Relaxed structures: R3m InSe(0001) on R-3m KLuS2(0001)

2 cells of InSe(0001) on 2 of KLuS2(0001), with [1-210] along [11-20]; the film is strained by −2.3% and −2.3% in the plane and +1.7% along its normal. The learned potential PET-MAD placed the film on the substrate, for up to three pairs of terminations. DFT then relaxed up to 6 Å on each side of the interface, with the rest of the substrate held and the rest of the film rigid, and the same atoms of each slab alone.

The interface (12 In, 6 K, 6 Lu, 12 S and 12 Se atoms), relaxed in r2SCAN+rVV10:
48
Lattice="-1.9641 3.4019 0 -5.8923 -3.4019 0 0 0 60.48" pbc="T T F"
K -3.948 -0.014 7.076
S -1.962 -1.132 8.947
S -5.898 -1.136 8.965
Lu -3.949 -2.278 10.427
Lu -1.952 1.14 10.403
S -3.921 0.005 11.879
S -0.009 -0.005 11.883
K -5.892 -1.134 14.009
K -1.964 -1.134 14.009
S -3.928 -2.268 16.184
S -1.964 1.134 16.184
Lu -3.928 0 17.635
Lu 0 0 17.635
S -5.892 -1.134 19.086
S -1.964 -1.134 19.086
K -3.928 -2.268 21.261
K -1.964 1.134 21.261
S -7.848 0.004 23.415
S -3.935 -0.004 23.422
Lu -5.911 -1.146 24.889
Lu -3.911 2.277 24.869
S -5.898 1.13 26.308
S -1.961 1.135 26.304
K -3.919 0.004 28.22
Se -5.942 -1.17 30.831
Se -3.977 2.234 30.882
In -5.963 1.086 32.19
In -1.99 1.113 32.199
In -5.937 1.101 34.966
In -2.003 1.105 34.973
Se -5.935 -1.165 36.281
Se -3.971 2.237 36.281
Se -3.973 -0.029 39.433
Se -2.009 3.373 39.433
In -5.937 -1.163 40.754
In -3.973 2.239 40.754
In -5.934 -1.166 43.538
In -3.97 2.236 43.538
Se -3.971 -0.031 44.859
Se -2.006 3.371 44.859
Se -5.937 1.105 48.011
Se -2.009 1.105 48.011
In -3.973 -0.029 49.332
In -2.009 3.373 49.332
In -3.972 -0.04 52.118
In -2.008 3.362 52.118
Se -5.935 1.094 53.439
Se -2.007 1.094 53.439

The strained slab of R3m InSe(0001) alone (12 In and 12 Se atoms), relaxed in r2SCAN+rVV10:
24
Lattice="-1.9641 3.4019 0 -5.8923 -3.4019 0 0 0 35.84" pbc="T T F"
Se -5.929 -1.159 6.629
Se -3.965 2.244 6.629
In -5.929 1.11 7.951
In -2.001 1.109 7.951
In -5.934 1.104 10.734
In -2.006 1.104 10.735
Se -5.934 -1.164 12.053
Se -3.97 2.238 12.053
Se -3.973 -0.028 15.205
Se -2.009 3.374 15.205
In -5.937 -1.161 16.526
In -3.973 2.241 16.526
In -5.933 -1.165 19.31
In -3.969 2.237 19.31
Se -3.97 -0.03 20.631
Se -2.006 3.372 20.631
Se -5.937 1.106 23.783
Se -2.009 1.106 23.783
In -3.973 -0.027 25.104
In -2.009 3.375 25.104
In -3.971 -0.038 27.89
In -2.007 3.364 27.89
Se -5.935 1.096 29.211
Se -2.006 1.096 29.211
